Relaxed surfaces of LiPK2 (P63/mmc)

Miller indices refer to the conventional cell with roughly a = 4.8 Å, c = 12.0 Å. A slab's termination, or an adsorbate's site, needn't be the most stable one. Unless it was free, the lattice is the bulk crystal's, which may come from another functional.

A (0001) slab (4 K, 2 Li and 2 P atoms), relaxed in r2SCAN+rVV10:
8
Lattice="4.8276 0 0 -2.4138 4.1808 0 0 0 24.2938" pbc="T T F"
K 2.414 1.394 7.715
Li 0 0 9.473
P 0 2.787 9.488
K 2.414 1.394 11.191
K 0 2.787 13.103
Li 0 0 14.821
P 2.414 1.394 14.806
K 0 2.787 16.578

A (0001) slab (8 K, 4 Li and 4 P atoms), relaxed in r2SCAN+rVV10 with the first 10 atoms held:
16
Lattice="4.8276 0 0 -2.4138 4.1808 0 0 0 34.9136" pbc="T T F"
K 2.414 1.394 11.204
K 0 2.787 13.09
Li 0 0 14.802
P 2.414 1.394 14.802
K 0 2.787 16.514
K 2.414 1.394 18.4
Li 0 0 20.112
P 0 2.787 20.112
K 2.414 1.394 21.824
K 0 2.787 23.71
K 2.414 1.394 7.724
Li 0 0 9.479
P 0 2.787 9.5
Li 0 0 25.435
P 2.414 1.394 25.413
K 0 2.787 27.19
